Relaxed structures from a DFT study of Al(CH3CH(CH2)CH3)2(acac) adsorbed on Al/Sc-terminated Al3Sc(111)

They can include metastable forms and reference structures, such as a clean host or a free molecule. Learned potentials proposed many of the starting structures, and made any amorphous part.

A slab (Al85C13H25O2Sc28), relaxed in rev-vdW-DF2 with the first 56 atoms held:
153
Lattice="15.3199 0 0 -7.66 13.2674 0 0 0 27.5" pbc="T T F"
Sc 0 0 6
Al 7.66 0 6
Al 2.736 0.948 6
Al 10.396 0.948 6
Sc 5.471 1.895 6
Al 13.131 1.895 6
Al 0.547 2.843 6
Al 8.207 2.843 6
Al 3.283 3.791 6
Sc 10.943 3.791 6
Al -1.641 4.738 6
Al 6.019 4.738 6
Sc 1.094 5.686 6
Al 8.754 5.686 6
Al -3.83 6.634 6
Al 3.83 6.634 6
Al -1.094 7.581 6
Sc 6.566 7.581 6
Al 1.641 8.529 6
Al 9.301 8.529 6
Sc -3.283 9.477 6
Al 4.377 9.477 6
Al -0.547 10.424 6
Al 7.113 10.424 6
Al -5.471 11.372 6
Sc 2.189 11.372 6
Al -2.736 12.32 6
Al 4.924 12.32 6
Al 6.019 0.316 8.364
Al 13.678 0.316 8.364
Al 1.094 1.264 8.364
Sc 8.754 1.264 8.364
Al 3.83 2.211 8.364
Al 11.49 2.211 8.364
Sc -1.094 3.159 8.364
Al 6.566 3.159 8.364
Al 1.641 4.107 8.364
Al 9.301 4.107 8.364
Sc 4.377 5.054 8.364
Al 12.037 5.054 8.364
Al -0.547 6.002 8.364
Al 7.113 6.002 8.364
Al 2.189 6.95 8.364
Sc 9.848 6.95 8.364
Al -2.736 7.897 8.364
Al 4.924 7.897 8.364
Sc 0 8.845 8.364
Al 7.66 8.845 8.364
Al -4.924 9.793 8.364
Al 2.736 9.793 8.364
Al -2.189 10.74 8.364
Sc 5.471 10.74 8.364
Al 0.547 11.688 8.364
Al 8.207 11.688 8.364
Sc -4.377 12.636 8.364
Al 3.283 12.636 8.364
Sc 2.184 2.529 10.727
Sc 7.662 4.421 10.718
Sc -2.183 6.333 10.717
Sc 3.287 8.199 10.703
Sc 8.758 10.106 10.713
Sc -1.105 12.003 10.709
Al 4.349 0.612 10.779
Sc 12.02 0.625 10.848
Al -0.547 1.594 10.756
Al 7.148 1.57 10.785
Al 9.833 2.538 10.761
Al 4.913 3.496 10.775
Al 12.596 3.49 10.754
Al -0.029 4.393 10.787
Al 2.769 5.358 10.78
Al 10.394 5.404 10.768
Al 5.453 6.283 10.773
Al 0.542 7.302 10.78
Al 8.244 7.259 10.77
Al -4.394 8.197 10.776
Al -1.598 9.161 10.782
Al 6.012 9.178 10.771
Al 1.092 10.096 10.789
Al 3.842 11.039 10.781
Al -3.843 11.086 10.776
Al 6.571 11.985 10.752
Al -5.991 12.947 10.786
Al 1.623 12.959 10.794
Sc 5.453 1.893 13.068
Al 13.234 1.999 13.076
Sc 10.944 3.837 13.134
Sc 1.108 5.695 13.065
Sc 6.577 7.561 13.056
Sc -3.281 9.487 13.065
Sc 7.642 13.263 13.102
Al 7.636 -0.001 13.187
Al 8.182 2.833 13.189
Al -1.596 4.77 13.206
Al 8.765 5.74 13.204
Al -3.842 6.677 13.229
Al 1.628 8.518 13.227
Al 4.411 9.415 13.168
Al -0.548 10.397 13.237
Al 7.112 10.394 13.194
Sc 2.23 11.364 13.162
Al 4.911 12.21 13.241
Al 2.732 0.925 13.262
Al 10.253 1.01 13.319
Al 0.547 2.858 13.291
Al 3.292 3.808 13.27
Al 6.004 4.732 13.266
Al 3.842 6.61 13.261
Al -1.071 7.614 13.265
Al 9.31 8.525 13.263
Al -5.464 11.387 13.263
Al -2.758 12.325 13.254
O 10.727 0.609 15.103
H 11.927 3.535 15.06
C 3.568 12.507 15.068
H 10.103 3.753 15.295
H 1.595 11.456 15.27
H 5.377 11.388 15.595
C 4.97 12.403 15.557
C 11.084 3.59 15.805
C 2.603 11.564 15.762
H 3.042 10.565 15.887
H 0.128 0.63 16.024
H 11.477 5.701 16.052
C 13.379 0.114 16.209
H 8.225 0.822 16.266
H 7.499 12.136 16.255
Al 11.152 1.731 16.54
C 7.162 13.142 16.54
O 12.917 1.289 16.561
H -1.773 4.445 16.705
C 11.39 4.806 16.703
H 2.34 11.962 16.755
H 9.29 5.195 17.163
C 7.886 0.708 17.309
H 6.819 0.979 17.342
C -2.59 4.635 17.421
H 14.995 0.028 17.617
H 0.303 12.906 17.571
C 10.251 5.075 17.688
H 8.561 2.621 17.985
H -2.335 5.537 17.997
H 12.701 3.784 18.123
C 10.214 1.242 18.208
C 8.706 1.564 18.28
H 10.441 5.997 18.259
H 10.145 4.248 18.407
H 10.366 0.171 18.453
H 10.733 1.784 19.023
C 8.164 1.409 19.705
H 7.093 1.662 19.762
H 8.284 0.368 20.049
H 8.706 2.057 20.409

A slab (Al85C13H25O2Sc28), relaxed in rev-vdW-DF2 with the first 56 atoms held:
153
Lattice="15.3199 0 0 -7.66 13.2674 0 0 0 27.5" pbc="T T F"
Sc 0 0 6
Al 7.66 0 6
Al 2.736 0.948 6
Al 10.396 0.948 6
Sc 5.471 1.895 6
Al 13.131 1.895 6
Al 0.547 2.843 6
Al 8.207 2.843 6
Al 3.283 3.791 6
Sc 10.943 3.791 6
Al -1.641 4.738 6
Al 6.019 4.738 6
Sc 1.094 5.686 6
Al 8.754 5.686 6
Al -3.83 6.634 6
Al 3.83 6.634 6
Al -1.094 7.581 6
Sc 6.566 7.581 6
Al 1.641 8.529 6
Al 9.301 8.529 6
Sc -3.283 9.477 6
Al 4.377 9.477 6
Al -0.547 10.424 6
Al 7.113 10.424 6
Al -5.471 11.372 6
Sc 2.189 11.372 6
Al -2.736 12.32 6
Al 4.924 12.32 6
Al 6.019 0.316 8.364
Al 13.678 0.316 8.364
Al 1.094 1.264 8.364
Sc 8.754 1.264 8.364
Al 3.83 2.211 8.364
Al 11.49 2.211 8.364
Sc -1.094 3.159 8.364
Al 6.566 3.159 8.364
Al 1.641 4.107 8.364
Al 9.301 4.107 8.364
Sc 4.377 5.054 8.364
Al 12.037 5.054 8.364
Al -0.547 6.002 8.364
Al 7.113 6.002 8.364
Al 2.189 6.95 8.364
Sc 9.848 6.95 8.364
Al -2.736 7.897 8.364
Al 4.924 7.897 8.364
Sc 0 8.845 8.364
Al 7.66 8.845 8.364
Al -4.924 9.793 8.364
Al 2.736 9.793 8.364
Al -2.189 10.74 8.364
Sc 5.471 10.74 8.364
Al 0.547 11.688 8.364
Al 8.207 11.688 8.364
Sc -4.377 12.636 8.364
Al 3.283 12.636 8.364
Sc 2.187 2.53 10.713
Sc 7.659 4.421 10.714
Sc -2.182 6.33 10.72
Sc 3.285 8.201 10.7
Sc 8.758 10.105 10.71
Sc -1.102 12.004 10.711
Al 6.578 11.994 10.742
Al 4.352 0.61 10.775
Al -0.543 1.602 10.771
Al 7.152 1.57 10.785
Al 9.843 2.546 10.754
Al 4.911 3.5 10.774
Al 12.598 3.5 10.763
Al -0.024 4.399 10.785
Al 2.768 5.361 10.775
Al 10.389 5.408 10.754
Al 5.449 6.286 10.77
Al 0.541 7.299 10.779
Al 8.239 7.261 10.764
Al -4.393 8.198 10.772
Al -1.598 9.161 10.781
Al 6.009 9.188 10.776
Al 1.091 10.097 10.79
Al 3.831 11.045 10.76
Al -3.841 11.086 10.775
Al -5.99 12.943 10.776
Al 1.632 12.967 10.795
Sc 12.045 0.654 10.927
Sc 5.451 1.892 13.061
Sc 10.925 3.86 13.121
Sc 1.106 5.697 13.063
Sc 6.573 7.557 13.051
Sc -3.28 9.49 13.063
Al 4.924 12.15 13.138
Sc 7.645 13.246 13.098
Al 2.742 0.919 13.229
Al 0.562 2.849 13.197
Al 8.166 2.839 13.169
Al -1.625 4.771 13.206
Al 8.754 5.748 13.172
Al -3.852 6.693 13.203
Al 1.633 8.518 13.229
Al 4.405 9.4 13.185
Al -0.543 10.398 13.242
Al 7.123 10.376 13.2
Sc 2.23 11.358 13.158
Al -0.029 13.26 13.204
Al 10.236 1.016 13.303
Al 3.285 3.803 13.261
Al 5.996 4.73 13.264
Al 3.839 6.603 13.255
Al -1.073 7.61 13.267
Al 9.307 8.523 13.266
Al -5.46 11.379 13.25
Al -2.757 12.326 13.251
Al 13.216 2.051 13.386
O 10.644 0.61 15.129
H 10.019 3.727 15.106
C 3.566 12.549 15.116
H 0.392 0.588 15.245
O 13.115 1.588 15.331
H 1.678 11.365 15.296
C 13.546 0.271 15.506
H 11.695 4.32 15.498
C 4.97 12.502 15.521
H 5.349 11.518 15.809
C 2.654 11.566 15.817
C 14.964 0.119 15.943
C 10.848 3.698 15.863
H 3.15 10.604 15.996
H 9.507 6.188 16.113
H 7.573 12.336 16.11
Al 11.485 1.848 16.228
H 8.15 4.028 16.538
H 11.149 6.334 16.777
H 2.323 11.989 16.781
H -0.182 0.692 16.869
C 10.152 5.904 16.961
C 10.22 4.382 17.107
C 8.83 3.801 17.378
H 8.854 2.705 17.495
H -1.622 3.017 17.676
H 9.739 6.37 17.87
H 10.863 4.161 17.98
C 11.562 1.224 18.106
H 11.2 0.182 18.174
H 8.389 4.227 18.292
H 13.611 0.61 18.381
H 10.816 1.818 18.671
C 13.521 2.729 18.727
C 12.911 1.328 18.846
H 12.849 3.481 19.173
H -0.834 2.796 19.253
C 12.774 0.932 20.32
H 4.701 13.185 20.421
H 13.744 0.96 20.841
H 12.091 1.624 20.84

A slab (Al85C13H25O2Sc28), relaxed in rev-vdW-DF2 with the first 56 atoms held:
153
Lattice="15.3199 0 0 -7.66 13.2674 0 0 0 27.5" pbc="T T F"
Sc 0 0 6
Al 7.66 0 6
Al 2.736 0.948 6
Al 10.396 0.948 6
Sc 5.471 1.895 6
Al 13.131 1.895 6
Al 0.547 2.843 6
Al 8.207 2.843 6
Al 3.283 3.791 6
Sc 10.943 3.791 6
Al -1.641 4.738 6
Al 6.019 4.738 6
Sc 1.094 5.686 6
Al 8.754 5.686 6
Al -3.83 6.634 6
Al 3.83 6.634 6
Al -1.094 7.581 6
Sc 6.566 7.581 6
Al 1.641 8.529 6
Al 9.301 8.529 6
Sc -3.283 9.477 6
Al 4.377 9.477 6
Al -0.547 10.424 6
Al 7.113 10.424 6
Al -5.471 11.372 6
Sc 2.189 11.372 6
Al -2.736 12.32 6
Al 4.924 12.32 6
Al 6.019 0.316 8.364
Al 13.678 0.316 8.364
Al 1.094 1.264 8.364
Sc 8.754 1.264 8.364
Al 3.83 2.211 8.364
Al 11.49 2.211 8.364
Sc -1.094 3.159 8.364
Al 6.566 3.159 8.364
Al 1.641 4.107 8.364
Al 9.301 4.107 8.364
Sc 4.377 5.054 8.364
Al 12.037 5.054 8.364
Al -0.547 6.002 8.364
Al 7.113 6.002 8.364
Al 2.189 6.95 8.364
Sc 9.848 6.95 8.364
Al -2.736 7.897 8.364
Al 4.924 7.897 8.364
Sc 0 8.845 8.364
Al 7.66 8.845 8.364
Al -4.924 9.793 8.364
Al 2.736 9.793 8.364
Al -2.189 10.74 8.364
Sc 5.471 10.74 8.364
Al 0.547 11.688 8.364
Al 8.207 11.688 8.364
Sc -4.377 12.636 8.364
Al 3.283 12.636 8.364
Al 4.367 0.645 10.744
Sc 12.038 0.636 10.719
Sc 2.18 2.53 10.71
Sc 7.665 4.43 10.718
Sc -2.186 6.319 10.708
Sc 3.288 8.207 10.718
Al 1.11 10.1 10.746
Sc 8.745 10.105 10.703
Al -0.563 1.614 10.769
Al 7.136 1.591 10.777
Al 9.825 2.505 10.784
Al 4.914 3.496 10.774
Al 12.616 3.475 10.778
Al -0.021 4.403 10.772
Al 2.772 5.359 10.779
Al 10.389 5.408 10.778
Al 5.452 6.288 10.778
Al 0.535 7.298 10.78
Al 8.245 7.261 10.78
Al -4.389 8.209 10.792
Al -1.622 9.156 10.796
Al 6.013 9.181 10.77
Al 3.879 11.046 10.756
Al -3.84 11.05 10.759
Al 6.546 11.983 10.769
Al -5.987 12.945 10.781
Al 1.659 12.965 10.75
Sc -1.075 12.016 10.928
Sc 15.294 0.011 13.054
Sc 5.449 1.88 13.106
Sc 10.948 3.808 13.065
Sc 1.097 5.671 13.06
Sc 6.572 7.573 13.064
Sc 2.25 11.36 13.084
Al -2.906 12.304 13.134
Al 2.68 0.953 13.195
Al 10.415 0.975 13.19
Al 8.205 2.86 13.203
Al 3.284 3.806 13.236
Al 5.995 4.745 13.239
Al 11.461 6.637 13.239
Al -1.097 7.564 13.204
Al 1.649 8.493 13.164
Al 9.289 8.514 13.237
Sc -3.299 9.515 13.163
Al 4.434 9.475 13.217
Al -5.55 11.392 13.191
Al 4.964 12.291 13.206
Al 13.134 1.925 13.267
Al 0.517 2.849 13.257
Al -1.64 4.732 13.253
Al 8.772 5.704 13.259
Al 3.84 6.608 13.266
Al -0.466 10.287 13.327
Al 7.1 10.424 13.264
Al 7.79 0.106 13.395
H 1.98 10.411 15.101
C -2.294 10.993 15.131
O -0.892 10.635 15.164
H 2.387 12.203 15.174
H 5.976 2.37 15.279
H -3.173 8.948 15.304
O -0.319 13.22 15.346
C 5.967 0.176 15.478
C -2.574 12.374 15.497
C -3.136 9.945 15.823
C 2.062 11.31 15.77
H -3.609 12.596 15.774
C 5.589 1.544 15.936
H -4.166 10.288 15.985
H 4.504 1.652 16.061
H 4.081 10.688 16.169
Al 0.179 11.67 16.296
H -2.684 9.69 16.797
C 3.198 11 16.763
H 6.089 1.765 16.895
H 3.931 13.05 16.86
H 2.566 8.936 17.085
C 3.604 12.25 17.544
C 2.831 9.829 17.676
H 8.312 0.815 18.076
C -0.594 11.582 18.117
H -1.653 11.905 18.072
H 2.766 12.641 18.143
H 4.436 12.033 18.232
H 3.673 9.559 18.331
H 1.971 10.076 18.32
H -0.641 10.503 18.368
C 7.793 0.572 19.018
H 6.769 0.979 18.954
C 0.085 12.332 19.277
H 1.127 11.973 19.365
H 8.309 1.106 19.831
C -0.608 12.044 20.613
H -1.655 12.388 20.584
H -0.616 10.966 20.831
H -0.107 12.558 21.449
